Relaxed structures from a DFT study of these cases:
- tetrakis(dimethylamido)zirconium adsorbed on amorphous HfO2 with 6.7 OH per nm²
- the reaction O-H* + Zr(NMe2)4 → O-Zr(NMe2)3* + HNMe2 (Zr(NMe2)4 = tetrakis(dimethylamido)zirconium) on amorphous HfO2 with 6.7 OH per nm²
- the reaction Zr(NMe2)4 → ZrC8H24N4(H)* (in which the surface's O-H bond parts, with what it took from the surface in brackets; Zr(NMe2)4 = tetrakis(dimethylamido)zirconium) on amorphous HfO2 with 6.7 OH per nm²

They can include metastable forms and reference structures, such as a clean host or a free molecule. Learned potentials proposed many of the starting structures, and made any amorphous part.

A slab (C8H38Hf28N4O63Zr), relaxed in r2SCAN+rVV10 with the first 49 atoms held:
142
Lattice="11.0452 0 0 -0.3012 10.8186 0 0 0 35" pbc="T T F"
H 3.936 6.808 6
O 4.146 7.474 6.655
H 0.503 1.544 7.021
H 2.618 3.776 7.006
O 1.034 0.885 7.479
O 1.971 3.436 7.627
H 6.892 8.544 7.691
O 1.544 9.102 7.87
O 9.528 8.735 8.066
Hf 3.057 7.979 8.209
H 4.377 10.627 8.22
O 2.018 6.307 8.3
O 4.565 9.685 8.312
O 6.901 8.256 8.61
Hf -0.088 9.996 8.558
O 10.165 4.413 8.75
Hf 2.333 1.742 8.914
O 4.261 1.958 8.916
Hf 1.026 4.792 8.981
H 6.879 6.044 8.958
O 9.872 0.572 9.287
O 6.962 5.309 9.578
O 7.57 2.533 9.751
Hf 8.725 8.243 9.782
O 1.72 0.124 9.932
Hf 5.617 9.168 10.042
O 1.548 3.061 10.13
Hf 8.717 4.309 10.109
O 3.958 7.954 10.117
Hf 5.618 2.347 10.356
O 9.403 6.454 10.39
O 10.53 9.066 10.431
O 5.564 0.263 10.567
Hf 8.797 1.012 10.78
O 7.66 9.826 10.836
O 0.983 5.385 10.872
O 5.046 4.194 10.951
O 6.887 7.56 10.973
O 9.74 2.813 11.216
Hf 6.206 5.764 11.69
O 1.466 8.172 11.661
Hf 0.732 10.249 11.7
Hf -0.152 6.857 11.828
Hf 0.517 3.438 11.92
O 7.726 4.499 11.956
O 4.279 2.08 12.061
O 6.846 1.814 12.203
Hf 3.387 7.977 12.179
O 5.192 9.052 12.168
O 9.958 0.167 12.26
O 0.983 1.477 12.339
O 4.186 6.125 12.331
Hf 5.164 0.303 12.632
O 10.285 5.04 12.577
O 2.796 10.187 12.558
Hf 4.029 3.999 12.797
O 9.402 8.115 12.788
Hf 7.378 8.668 12.772
O 2.075 3.884 13.126
O 6.792 6.847 13.494
O 6.699 10.452 13.512
Hf 7.505 3.149 13.581
O 5.804 4.267 13.584
O 0.453 9.923 13.725
O 0.398 6.879 13.902
Hf 10.773 1.065 13.976
O -0.088 3.162 14.192
O 8.85 1.725 14.271
O 3.035 8.134 14.263
O 4.471 0.099 14.547
Hf 10.247 5.179 14.556
Hf 10.168 8.605 14.728
Hf 2.254 10.077 14.744
O 8.305 4.707 14.794
H 5.789 4.87 14.862
O 3.206 5.224 14.89
O 7.931 8.754 14.893
O 1.537 1.247 15.07
O 6.554 1.913 15.071
O 3.882 2.877 15.067
Hf 1.835 3.311 15.094
Hf 7.905 0.148 15.16
Hf 1.973 6.815 15.441
O 9.615 10.529 15.391
Hf 7.458 6.637 15.463
O 9.496 6.86 15.569
O 0.758 5.04 15.814
O 5.85 5.294 15.801
O 0.99 8.645 15.851
Hf 4.887 1.429 16
H 5.931 8.652 16.451
O 3.334 0.026 16.683
Hf 4.091 4.821 16.701
O 6.222 7.788 16.768
O 6.21 10.813 16.752
O 3.01 6.444 17.131
O 2.371 3.571 17.188
H 2.633 0.234 17.307
H 7.147 3.979 17.304
H 8.894 4.047 17.443
H 1.669 4.157 17.505
O 4.882 2.811 17.617
H 8.538 9.371 17.647
H 6.293 10.295 17.572
N 7.922 5.908 17.717
H 10.042 6.103 17.748
C 7.957 4.451 17.854
H 4.17 9.564 18.199
H 4.269 2.656 18.344
C 9.164 6.406 18.329
H 9.193 7.498 18.366
H 8.499 0.046 18.534
O 5.167 5.38 18.511
H 3.715 7.256 18.467
H 5.71 4.591 18.648
C 8.33 9.776 18.642
Zr 6.436 7.165 18.841
H 7.916 4.147 18.913
C 3.792 9.159 19.133
H 2.699 9.254 19.116
N 7.17 9.139 19.24
H 9.24 9.635 19.249
N 4.177 7.75 19.262
H 9.277 6.026 19.353
H 4.181 9.74 19.969
H 6.714 0.023 20.265
H 3.797 6.103 20.506
C 3.616 7.175 20.493
H 2.535 7.355 20.544
C 6.816 9.836 20.464
N 6.94 6.436 20.743
H 5.626 4.787 20.823
H 6.068 9.276 21.031
H 8.47 7.846 21.07
H 7.687 9.97 21.124
C 6.424 5.251 21.402
H 4.091 7.626 21.366
H 7.214 4.499 21.56
C 7.992 7.002 21.567
H 8.772 6.256 21.785
H 6.017 5.493 22.397
H 7.606 7.348 22.539

A slab (C8H38Hf28N4O63Zr), relaxed in r2SCAN+rVV10 with the first 49 atoms held:
142
Lattice="11.0452 0 0 -0.3012 10.8186 0 0 0 35" pbc="T T F"
H 3.936 6.808 6
O 4.146 7.474 6.655
H 0.503 1.544 7.021
H 2.618 3.776 7.006
O 1.034 0.885 7.479
O 1.971 3.436 7.627
H 6.892 8.544 7.691
O 1.544 9.102 7.87
O 9.528 8.735 8.066
Hf 3.057 7.979 8.209
H 4.377 10.627 8.22
O 2.018 6.307 8.3
O 4.565 9.685 8.312
O 6.901 8.256 8.61
Hf -0.088 9.996 8.558
O 10.165 4.413 8.75
Hf 2.333 1.742 8.914
O 4.261 1.958 8.916
Hf 1.026 4.792 8.981
H 6.879 6.044 8.958
O 9.872 0.572 9.287
O 6.962 5.309 9.578
O 7.57 2.533 9.751
Hf 8.725 8.243 9.782
O 1.72 0.124 9.932
Hf 5.617 9.168 10.042
O 1.548 3.061 10.13
Hf 8.717 4.309 10.109
O 3.958 7.954 10.117
Hf 5.618 2.347 10.356
O 9.403 6.454 10.39
O 10.53 9.066 10.431
O 5.564 0.263 10.567
Hf 8.797 1.012 10.78
O 7.66 9.826 10.836
O 0.983 5.385 10.872
O 5.046 4.194 10.951
O 6.887 7.56 10.973
O 9.74 2.813 11.216
Hf 6.206 5.764 11.69
O 1.466 8.172 11.661
Hf 0.732 10.249 11.7
Hf -0.152 6.857 11.828
Hf 0.517 3.438 11.92
O 7.726 4.499 11.956
O 4.279 2.08 12.061
O 6.846 1.814 12.203
Hf 3.387 7.977 12.179
O 5.192 9.052 12.168
O 9.951 0.165 12.264
O 0.978 1.474 12.336
O 4.185 6.123 12.329
Hf 5.171 0.305 12.636
O 10.283 5.039 12.572
O 2.794 10.185 12.561
Hf 4.027 4.005 12.791
O 9.403 8.113 12.79
Hf 7.381 8.668 12.768
O 2.079 3.867 13.127
O 6.792 6.846 13.489
O 6.708 10.451 13.503
Hf 7.496 3.144 13.586
O 5.794 4.261 13.601
O 0.452 9.92 13.724
O 0.399 6.875 13.901
Hf 10.769 1.063 13.975
O 10.951 3.162 14.187
O 8.849 1.728 14.282
O 3.036 8.125 14.266
O 4.481 0.079 14.549
Hf 10.244 5.179 14.551
Hf 10.173 8.603 14.73
Hf 2.257 10.068 14.739
O 8.299 4.713 14.787
H 5.788 4.889 14.872
O 3.208 5.21 14.886
O 7.926 8.75 14.893
O 6.539 1.881 15.045
O 1.529 1.244 15.064
O 3.872 2.871 15.12
Hf 1.824 3.304 15.098
Hf 7.901 0.148 15.157
O 9.612 10.525 15.392
Hf 7.463 6.646 15.453
Hf 1.978 6.801 15.451
O 9.499 6.86 15.573
O 0.751 5.038 15.81
O 5.843 5.33 15.806
O 0.992 8.637 15.851
Hf 4.88 1.415 16.019
H 5.941 8.65 16.465
O 3.316 0.04 16.672
Hf 4.099 4.776 16.686
O 6.529 0.014 16.782
O 6.243 7.792 16.784
O 2.995 6.403 17.147
O 2.358 3.565 17.176
H 7.172 3.98 17.211
H 2.617 0.3 17.28
H 8.915 4.038 17.436
O 4.953 2.854 17.548
H 1.666 4.157 17.502
H 6.305 10.293 17.587
N 7.923 5.886 17.703
H 10.036 6.162 17.742
H 8.557 9.357 17.728
C 7.957 4.428 17.813
H 4.169 9.467 18.02
H 5.606 3.044 18.225
C 9.15 6.386 18.346
O 5.173 5.37 18.528
H 3.728 7.234 18.515
H 9.138 7.475 18.457
H 8.493 0.024 18.613
C 8.324 9.754 18.721
Zr 6.47 7.135 18.835
H 7.861 4.104 18.861
C 3.813 9.174 19.001
H 2.721 9.277 18.995
H 4.537 5.254 19.241
H 9.279 5.946 19.343
N 4.195 7.783 19.269
N 7.147 9.117 19.288
H 9.22 9.613 19.35
H 4.228 9.842 19.755
H 6.662 0.017 20.263
C 6.749 9.828 20.487
C 3.634 7.348 20.554
H 2.543 7.459 20.566
H 5.882 4.556 20.665
N 6.956 6.372 20.736
H 3.88 6.305 20.762
H 5.975 9.28 21.029
H 8.341 7.896 21.174
H 7.591 9.966 21.182
C 6.543 5.115 21.327
H 4.056 7.946 21.363
H 7.409 4.468 21.542
C 7.921 6.997 21.623
H 8.754 6.311 21.844
H 6.024 5.269 22.287
H 7.473 7.271 22.591

A slab (C8H38Hf28N4O63Zr), relaxed in r2SCAN+rVV10 with the first 49 atoms held:
142
Lattice="11.0452 0 0 -0.3012 10.8186 0 0 0 35" pbc="T T F"
H 3.936 6.808 6
O 4.146 7.474 6.655
H 0.503 1.544 7.021
H 2.618 3.776 7.006
O 1.034 0.885 7.479
O 1.971 3.436 7.627
H 6.892 8.544 7.691
O 1.544 9.102 7.87
O 9.528 8.735 8.066
Hf 3.057 7.979 8.209
H 4.377 10.627 8.22
O 2.018 6.307 8.3
O 4.565 9.685 8.312
O 6.901 8.256 8.61
Hf -0.088 9.996 8.558
O 10.165 4.413 8.75
Hf 2.333 1.742 8.914
O 4.261 1.958 8.916
Hf 1.026 4.792 8.981
H 6.879 6.044 8.958
O 9.872 0.572 9.287
O 6.962 5.309 9.578
O 7.57 2.533 9.751
Hf 8.725 8.243 9.782
O 1.72 0.124 9.932
Hf 5.617 9.168 10.042
O 1.548 3.061 10.13
Hf 8.717 4.309 10.109
O 3.958 7.954 10.117
Hf 5.618 2.347 10.356
O 9.403 6.454 10.39
O 10.53 9.066 10.431
O 5.564 0.263 10.567
Hf 8.797 1.012 10.78
O 7.66 9.826 10.836
O 0.983 5.385 10.872
O 5.046 4.194 10.951
O 6.887 7.56 10.973
O 9.74 2.813 11.216
Hf 6.206 5.764 11.69
O 1.466 8.172 11.661
Hf 0.732 10.249 11.7
Hf -0.152 6.857 11.828
Hf 0.517 3.438 11.92
O 7.726 4.499 11.956
O 4.279 2.08 12.061
O 6.846 1.814 12.203
Hf 3.387 7.977 12.179
O 5.192 9.052 12.168
O 9.931 0.169 12.276
O 0.966 1.469 12.338
O 4.173 6.12 12.328
Hf 5.173 0.309 12.647
O 10.282 5.036 12.568
O 2.786 10.178 12.554
Hf 4.026 4.005 12.761
O 9.405 8.11 12.793
Hf 7.375 8.679 12.774
O 2.091 3.855 13.158
O 6.795 6.845 13.497
O 6.678 10.442 13.524
Hf 7.473 3.124 13.607
O 5.771 4.279 13.599
O 0.438 9.907 13.726
O 0.415 6.853 13.883
Hf 10.743 1.06 13.987
O -0.085 3.148 14.188
O 8.839 1.747 14.325
O 3.023 8.115 14.25
O 4.414 0.145 14.533
Hf 10.229 5.138 14.542
Hf 10.143 8.622 14.735
Hf 2.241 10.093 14.742
O 8.286 4.701 14.798
H 5.767 4.93 14.86
O 7.923 8.735 14.886
O 6.491 1.911 15.003
O 3.211 5.206 14.973
O 1.532 1.217 15.077
Hf 1.854 3.282 15.144
Hf 7.851 0.144 15.207
O 3.883 2.87 15.339
Hf 1.907 6.801 15.339
Hf 7.473 6.639 15.445
O 9.603 10.518 15.401
O 9.503 6.847 15.543
O 0.754 5.027 15.774
O 5.838 5.347 15.809
O 0.983 8.602 15.857
Hf 4.991 1.247 16.125
Hf 4.152 4.633 16.698
H 6.244 8.734 16.714
O 3.034 10.724 16.708
O 6.205 10.762 16.699
O 6.398 7.787 16.907
O 2.31 3.596 17.245
O 2.892 6.363 17.165
H 2.64 0.134 17.331
H 8.672 3.704 17.287
H 6.952 4.009 17.328
H 8.544 9.03 17.372
H 10.194 5.248 17.507
O 4.981 2.785 17.637
H 1.641 4.211 17.567
C 7.883 4.247 17.826
N 8.135 5.689 17.792
H 3.106 6.839 17.968
H 3.662 8.664 18.004
H 9.879 6.888 18.055
C 9.551 5.859 18.152
H 5.67 2.862 18.302
H 10.042 9.037 18.312
O 5.073 5.573 18.426
C 8.956 9.221 18.363
H 5.64 9.653 18.492
H 8.825 10.295 18.574
H 7.873 3.849 18.857
Zr 6.783 7.055 18.88
C 3.864 8.865 19.054
H 9.746 5.529 19.186
N 5.308 9.039 19.245
H 5.005 5.088 19.255
H 3.307 9.769 19.323
N 8.302 8.396 19.36
H 3.501 8.047 19.684
C 5.587 9.719 20.517
H 6.649 9.94 20.578
H 5.011 10.649 20.602
H 8.383 5.709 20.696
H 9.953 8.248 20.676
C 8.915 8.618 20.651
N 6.385 6.368 20.811
H 8.963 9.692 20.894
H 4.372 6.775 21.216
H 5.32 9.067 21.349
C 7.51 5.636 21.356
H 8.353 8.123 21.443
H 7.286 4.564 21.481
C 5.228 6.262 21.659
H 4.933 5.212 21.831
H 7.823 6.021 22.339
H 5.401 6.7 22.655

A slab (C8H38Hf28N4O63Zr), relaxed in r2SCAN+rVV10 with the first 49 atoms held:
142
Lattice="11.0452 0 0 -0.3012 10.8186 0 0 0 35" pbc="T T F"
H 3.936 6.808 6
O 4.146 7.474 6.655
H 0.503 1.544 7.021
H 2.618 3.776 7.006
O 1.034 0.885 7.479
O 1.971 3.436 7.627
H 6.892 8.544 7.691
O 1.544 9.102 7.87
O 9.528 8.735 8.066
Hf 3.057 7.979 8.209
H 4.377 10.627 8.22
O 2.018 6.307 8.3
O 4.565 9.685 8.312
O 6.901 8.256 8.61
Hf -0.088 9.996 8.558
O 10.165 4.413 8.75
Hf 2.333 1.742 8.914
O 4.261 1.958 8.916
Hf 1.026 4.792 8.981
H 6.879 6.044 8.958
O 9.872 0.572 9.287
O 6.962 5.309 9.578
O 7.57 2.533 9.751
Hf 8.725 8.243 9.782
O 1.72 0.124 9.932
Hf 5.617 9.168 10.042
O 1.548 3.061 10.13
Hf 8.717 4.309 10.109
O 3.958 7.954 10.117
Hf 5.618 2.347 10.356
O 9.403 6.454 10.39
O 10.53 9.066 10.431
O 5.564 0.263 10.567
Hf 8.797 1.012 10.78
O 7.66 9.826 10.836
O 0.983 5.385 10.872
O 5.046 4.194 10.951
O 6.887 7.56 10.973
O 9.74 2.813 11.216
Hf 6.206 5.764 11.69
O 1.466 8.172 11.661
Hf 0.732 10.249 11.7
Hf -0.152 6.857 11.828
Hf 0.517 3.438 11.92
O 7.726 4.499 11.956
O 4.279 2.08 12.061
O 6.846 1.814 12.203
Hf 3.387 7.977 12.179
O 5.192 9.052 12.168
O 9.92 0.175 12.284
O 0.959 1.469 12.342
O 4.161 6.115 12.318
O 10.296 5.036 12.589
O 2.779 10.183 12.56
Hf 5.18 0.316 12.663
Hf 4.021 4.007 12.755
O 9.403 8.09 12.826
Hf 7.381 8.692 12.756
O 2.089 3.847 13.166
O 6.751 6.869 13.452
O 6.696 10.437 13.508
Hf 7.468 3.117 13.596
O 5.773 4.293 13.576
O 0.431 9.897 13.73
O 0.413 6.844 13.913
Hf 10.755 1.058 13.998
O -0.073 3.15 14.218
O 3.019 8.102 14.246
O 8.848 1.763 14.359
O 4.435 0.086 14.548
Hf 10.258 5.134 14.575
O 8.285 4.728 14.788
H 5.728 4.98 14.814
Hf 10.156 8.599 14.777
Hf 2.243 10.087 14.754
O 6.435 1.88 14.877
O 7.891 8.701 14.913
O 3.205 5.194 14.991
O 1.543 1.212 15.081
Hf 7.862 0.149 15.195
Hf 1.874 3.297 15.169
Hf 7.488 6.628 15.338
O 3.893 2.861 15.35
Hf 1.939 6.789 15.365
O 9.6 10.498 15.395
O 9.508 6.815 15.628
O 0.764 5.026 15.829
O 5.826 5.408 15.752
O 0.99 8.61 15.859
Hf 5.001 1.258 16.111
Hf 4.205 4.628 16.741
O 3.073 10.711 16.719
O 6.623 0.15 16.751
O 2.996 6.428 17.16
O 2.37 3.592 17.268
O 7.012 7.113 17.327
H 2.721 0.059 17.405
H 7.736 4.757 17.502
O 5.162 2.83 17.566
H 1.701 4.177 17.641
H 6.251 6.554 17.652
H 9.378 4.176 17.815
H 10.537 10.435 17.788
H 3.132 6.86 18.006
H 4.873 8.254 18.029
H 5.922 2.892 18.149
H 6.48 9.867 18.096
H 0.812 8.454 18.186
C 8.445 4.521 18.295
O 5.085 5.517 18.408
H 8.887 10.535 18.383
C 9.883 10.145 18.62
H 8.052 3.644 18.847
N 9.856 8.703 18.79
H 5.633 4.985 18.99
C 0.143 8.169 19.008
C 5.011 8.811 18.953
N 6.381 9.35 18.993
H 4.274 9.621 18.976
H 0.113 7.078 19.055
Zr 8.126 7.664 19.095
N 8.674 5.638 19.181
H 10.238 10.655 19.531
H 4.84 8.148 19.805
H 6.105 0.379 19.861
H 10.463 4.801 19.946
H 0.572 8.544 19.951
C 6.48 10.357 20.06
H 7.499 10.737 20.135
C 9.493 5.191 20.295
H 9.008 4.375 20.856
H 9.69 6.008 20.991
H 6.305 6.443 21.049
H 6.215 9.905 21.015
N 7.896 7.813 21.143
H 9.435 9.161 21.583
C 6.861 7.038 21.784
C 8.658 8.586 22.092
H 6.129 7.67 22.315
H 7.275 6.335 22.525
H 8.027 9.294 22.655
H 9.15 7.942 22.84

A slab (C8H38Hf28N4O63Zr), relaxed in r2SCAN+rVV10 with the first 49 atoms held:
142
Lattice="11.0452 0 0 -0.3012 10.8186 0 0 0 35" pbc="T T F"
H 3.936 6.808 6
O 4.146 7.474 6.655
H 0.503 1.544 7.021
H 2.618 3.776 7.006
O 1.034 0.885 7.479
O 1.971 3.436 7.627
H 6.892 8.544 7.691
O 1.544 9.102 7.87
O 9.528 8.735 8.066
Hf 3.057 7.979 8.209
H 4.377 10.627 8.22
O 2.018 6.307 8.3
O 4.565 9.685 8.312
O 6.901 8.256 8.61
Hf -0.088 9.996 8.558
O 10.165 4.413 8.75
Hf 2.333 1.742 8.914
O 4.261 1.958 8.916
Hf 1.026 4.792 8.981
H 6.879 6.044 8.958
O 9.872 0.572 9.287
O 6.962 5.309 9.578
O 7.57 2.533 9.751
Hf 8.725 8.243 9.782
O 1.72 0.124 9.932
Hf 5.617 9.168 10.042
O 1.548 3.061 10.13
Hf 8.717 4.309 10.109
O 3.958 7.954 10.117
Hf 5.618 2.347 10.356
O 9.403 6.454 10.39
O 10.53 9.066 10.431
O 5.564 0.263 10.567
Hf 8.797 1.012 10.78
O 7.66 9.826 10.836
O 0.983 5.385 10.872
O 5.046 4.194 10.951
O 6.887 7.56 10.973
O 9.74 2.813 11.216
Hf 6.206 5.764 11.69
O 1.466 8.172 11.661
Hf 0.732 10.249 11.7
Hf -0.152 6.857 11.828
Hf 0.517 3.438 11.92
O 7.726 4.499 11.956
O 4.279 2.08 12.061
O 6.846 1.814 12.203
Hf 3.387 7.977 12.179
O 5.192 9.052 12.168
O 9.958 0.167 12.26
O 0.983 1.477 12.339
O 4.185 6.125 12.33
Hf 5.165 0.303 12.632
O 10.285 5.04 12.577
O 2.796 10.187 12.558
Hf 4.029 3.999 12.797
O 9.402 8.115 12.788
Hf 7.378 8.668 12.773
O 2.075 3.885 13.127
O 6.793 6.846 13.494
O 6.698 10.452 13.513
Hf 7.504 3.149 13.58
O 5.804 4.267 13.584
O 0.453 9.923 13.725
O 0.399 6.879 13.902
Hf 10.773 1.065 13.976
O -0.088 3.162 14.192
O 8.85 1.725 14.271
O 3.034 8.135 14.263
O 4.47 0.101 14.546
Hf 10.248 5.179 14.556
Hf 10.168 8.605 14.727
Hf 2.254 10.078 14.743
O 8.306 4.707 14.793
H 5.789 4.869 14.863
O 3.206 5.225 14.892
O 7.931 8.753 14.894
O 1.537 1.248 15.069
O 6.554 1.913 15.071
O 3.881 2.878 15.067
Hf 1.835 3.311 15.094
Hf 7.905 0.148 15.16
Hf 1.973 6.816 15.441
O 9.615 10.529 15.391
Hf 7.459 6.636 15.463
O 9.496 6.86 15.567
O 0.758 5.041 15.814
O 5.851 5.293 15.802
O 0.989 8.646 15.851
Hf 4.887 1.431 16
H 5.934 8.65 16.452
O 3.335 0.026 16.682
Hf 4.091 4.823 16.702
O 6.223 7.785 16.769
O 6.209 10.814 16.751
O 3.011 6.447 17.132
O 2.371 3.572 17.189
H 2.636 0.229 17.31
H 7.145 3.976 17.307
H 8.893 4.039 17.443
H 1.67 4.158 17.506
O 4.881 2.811 17.618
H 8.543 9.361 17.637
H 6.292 10.294 17.57
N 7.927 5.903 17.715
H 10.049 6.081 17.752
C 7.958 4.447 17.855
H 4.176 9.561 18.189
H 4.267 2.657 18.344
C 9.172 6.398 18.327
H 9.209 7.49 18.352
H 8.507 0.039 18.52
O 5.168 5.38 18.513
H 3.72 7.259 18.468
C 8.339 9.769 18.631
H 5.707 4.589 18.652
Zr 6.442 7.162 18.842
H 7.917 4.144 18.914
C 3.805 9.163 19.129
H 2.712 9.264 19.122
N 7.182 9.133 19.236
H 9.252 9.63 19.235
N 4.184 7.752 19.261
H 9.279 6.027 19.355
H 4.205 9.746 19.959
H 6.723 0.019 20.255
H 3.801 6.111 20.511
C 3.622 7.183 20.494
H 2.542 7.365 20.544
C 6.83 9.834 20.458
N 6.943 6.438 20.747
H 5.631 4.788 20.831
H 6.086 9.273 21.03
H 8.478 7.845 21.067
H 7.702 9.974 21.115
C 6.422 5.26 21.414
H 4.097 7.637 21.366
H 7.212 4.515 21.59
C 7.996 7.006 21.569
H 8.773 6.258 21.792
H 6.003 5.513 22.401
H 7.61 7.36 22.538

A slab (C8H38Hf28N4O63Zr), relaxed in r2SCAN+rVV10 with the first 49 atoms held:
142
Lattice="11.0452 0 0 -0.3012 10.8186 0 0 0 35" pbc="T T F"
H 3.936 6.808 6
O 4.146 7.474 6.655
H 0.503 1.544 7.021
H 2.618 3.776 7.006
O 1.034 0.885 7.479
O 1.971 3.436 7.627
H 6.892 8.544 7.691
O 1.544 9.102 7.87
O 9.528 8.735 8.066
Hf 3.057 7.979 8.209
H 4.377 10.627 8.22
O 2.018 6.307 8.3
O 4.565 9.685 8.312
O 6.901 8.256 8.61
Hf -0.088 9.996 8.558
O 10.165 4.413 8.75
Hf 2.333 1.742 8.914
O 4.261 1.958 8.916
Hf 1.026 4.792 8.981
H 6.879 6.044 8.958
O 9.872 0.572 9.287
O 6.962 5.309 9.578
O 7.57 2.533 9.751
Hf 8.725 8.243 9.782
O 1.72 0.124 9.932
Hf 5.617 9.168 10.042
O 1.548 3.061 10.13
Hf 8.717 4.309 10.109
O 3.958 7.954 10.117
Hf 5.618 2.347 10.356
O 9.403 6.454 10.39
O 10.53 9.066 10.431
O 5.564 0.263 10.567
Hf 8.797 1.012 10.78
O 7.66 9.826 10.836
O 0.983 5.385 10.872
O 5.046 4.194 10.951
O 6.887 7.56 10.973
O 9.74 2.813 11.216
Hf 6.206 5.764 11.69
O 1.466 8.172 11.661
Hf 0.732 10.249 11.7
Hf -0.152 6.857 11.828
Hf 0.517 3.438 11.92
O 7.726 4.499 11.956
O 4.279 2.08 12.061
O 6.846 1.814 12.203
Hf 3.387 7.977 12.179
O 5.192 9.052 12.168
O 9.962 0.156 12.26
O 0.985 1.479 12.34
O 4.178 6.115 12.336
O 2.797 10.174 12.545
Hf 5.143 0.299 12.641
O 10.295 5.041 12.596
Hf 7.392 8.71 12.737
Hf 4.035 3.992 12.792
O 9.415 8.091 12.79
O 2.085 3.901 13.147
O 6.751 6.889 13.467
O 6.691 10.465 13.483
Hf 7.484 3.131 13.605
O 5.79 4.277 13.616
O 0.459 9.903 13.733
O 0.401 6.869 13.923
Hf 10.789 1.059 13.985
O 8.867 1.732 14.24
O -0.074 3.156 14.218
O 3.025 8.11 14.246
O 4.425 0.171 14.526
Hf 10.229 5.159 14.579
O 8.287 4.701 14.808
Hf 10.17 8.602 14.754
O 7.962 8.774 14.822
Hf 2.268 10.094 14.759
H 5.811 4.892 14.932
O 3.22 5.197 15.018
Hf 7.915 0.144 15.131
O 1.564 1.224 15.067
O 6.592 1.904 15.127
Hf 1.853 3.308 15.13
O 3.9 2.859 15.189
Hf 7.417 6.715 15.355
Hf 1.944 6.795 15.375
O 9.634 10.528 15.397
O 9.452 6.848 15.619
O 0.75 5.049 15.82
O 5.894 5.313 15.87
O 1.002 8.602 15.873
Hf 4.941 1.361 16.126
O 6.221 10.67 16.643
O 3.103 10.701 16.702
Hf 4.191 4.558 16.761
O 6.49 7.772 16.821
H 6.117 9.721 16.869
H 9.22 2.505 17.223
O 2.332 3.537 17.205
O 3.033 6.422 17.181
H 5.719 7.337 17.197
H 7.1 3.587 17.343
H 9.074 4.937 17.39
H 2.492 10.773 17.442
O 5.011 2.779 17.574
H 1.659 4.114 17.585
H 7.979 1.506 18.055
C 8.562 2.428 18.103
H 2.908 6.801 18.054
N 7.651 3.575 18.201
C 8.396 4.835 18.246
H 7.697 5.673 18.257
O 5.069 5.164 18.561
H 4.709 0.311 18.882
H 9.191 2.38 18.994
H 5.2 6.02 18.973
H 8.997 4.884 19.152
H 5.908 10.233 19.169
C 5.466 0.079 19.635
Zr 5.568 3.244 19.68
H 1.849 4.4 19.773
H 2.02 1.986 19.926
N 6.069 1.278 20.167
H 3.244 5.41 20.201
N 3.589 3.34 20.358
C 2.72 4.486 20.449
H 4.666 10.315 20.429
H 7.893 0.328 20.689
H 3.462 1.264 20.676
C 2.825 2.147 20.664
H 8.537 3.625 20.849
C 7.077 0.914 21.144
N 6.577 4.323 21.161
H 8.441 5.325 21.35
C 7.986 4.329 21.476
H 2.306 4.6 21.464
H 7.507 1.797 21.614
H 2.345 2.219 21.652
H 4.813 5.246 21.842
H 6.648 0.291 21.944
H 6.247 6.297 21.873
C 5.888 5.264 22.021
H 8.161 4.035 22.524
H 6.044 5.026 23.085
